Relaxed structures from a DFT study of the reaction O-H* + SiH2(NEt2)2 → O-SiH2(NEt2)* + HNEt2 (first ligand exchange) on Ge(100)-(2×1), with one OH and one H on each dimer, and every OH on the same side of the row

They can include metastable forms and reference structures, such as a clean host or a free molecule. Learned potentials proposed many of the starting structures, and made any amorphous part.

A slab (C4Ge56H35NO4Si), relaxed in r2SCAN+rVV10 with the first 32 atoms held:
101
Lattice="11.3135 0 0 0 11.3135 0 0 0 30" pbc="T T F"
H 3.679 0.85 6.012
H 9.329 0.845 6
H 4.81 1.982 6.005
H 10.466 1.981 6.005
H 0.845 3.673 6
H 6.507 3.678 6.012
H 1.98 4.81 6.005
H 7.639 4.811 6.005
H 3.673 6.502 6
H 9.335 6.507 6.012
H 4.809 7.637 6.005
H 10.467 7.639 6.005
H 0.85 9.335 6.012
H 6.502 9.33 6
H 1.982 10.467 6.005
H 7.637 10.466 6.005
Ge 2.828 0 6.94
Ge 8.485 0 6.94
Ge 0 2.828 6.94
Ge 5.657 2.828 6.94
Ge 2.828 5.657 6.94
Ge 8.485 5.657 6.94
Ge 0 8.485 6.94
Ge 5.657 8.485 6.94
Ge 1.414 1.414 8.354
Ge 7.071 1.414 8.354
Ge 4.243 4.243 8.354
Ge 9.899 4.243 8.354
Ge 1.414 7.071 8.354
Ge 7.071 7.071 8.354
Ge 4.243 9.899 8.354
Ge 9.899 9.899 8.354
Ge 11.292 0.021 9.763
Ge 2.806 2.85 9.761
Ge 8.504 2.804 9.759
Ge 0.023 5.637 9.757
Ge 5.635 5.677 9.761
Ge 2.842 8.466 9.76
Ge 8.466 8.507 9.761
Ge 5.68 11.298 9.758
Ge 4.249 1.421 11.091
Ge 7.07 4.237 11.089
Ge 9.908 7.073 11.087
Ge 1.408 9.897 11.099
Ge 4.233 7.069 11.246
Ge 7.078 9.911 11.248
Ge 9.895 1.411 11.254
Ge 1.407 4.24 11.251
Ge 8.51 5.636 12.44
Ge 2.846 11.305 12.449
Ge 5.66 2.831 12.471
Ge 11.306 8.484 12.477
Ge 8.489 0.004 12.726
Ge 11.307 2.825 12.71
Ge 2.816 5.656 12.707
Ge 5.656 8.492 12.678
Ge 7.156 7.006 13.937
Ge 1.494 1.33 13.985
Ge 6.999 1.495 14.028
Ge 4.305 4.182 14.016
Ge 9.827 4.311 14.029
Ge 1.331 7.133 14.02
Ge 9.973 9.83 14.043
Ge 4.186 9.969 14.004
Ge 3.368 2.287 15.245
Ge 6.204 5.169 15.213
Ge 0.606 10.732 15.242
Ge 5.146 0.509 15.278
Ge 7.942 3.371 15.277
Ge 10.788 6.17 15.293
Ge 8.994 7.937 15.253
Ge 2.359 8.962 15.277
H 9.334 0.806 16.15
H 5.501 0.131 16.725
H 11.155 5.799 16.739
H 2.718 8.616 16.729
H 8.256 3.061 16.75
O 2.968 2.847 16.91
O 5.901 5.848 16.86
O 8.449 8.399 16.904
O 0.231 11.243 16.93
H 10.978 2.414 17.013
Si 10.375 1.06 17.189
H 7.761 7.79 17.202
H 2.329 2.257 17.326
H 5.383 5.247 17.407
H 8.661 10.583 18.201
H 6.924 1.043 18.672
N 9.671 1.014 18.727
H 9.549 3.803 18.858
C 8.742 11.252 19.064
C 7.354 0.422 19.461
H 6.692 10.884 19.63
C 10.053 1.926 19.804
H 11.132 2.113 19.76
H 8.24 3.123 19.824
C 9.32 3.262 19.779
H 9.168 10.644 19.875
H 7.381 1.01 20.381
H 9.625 3.886 20.622
H 9.876 1.415 20.757
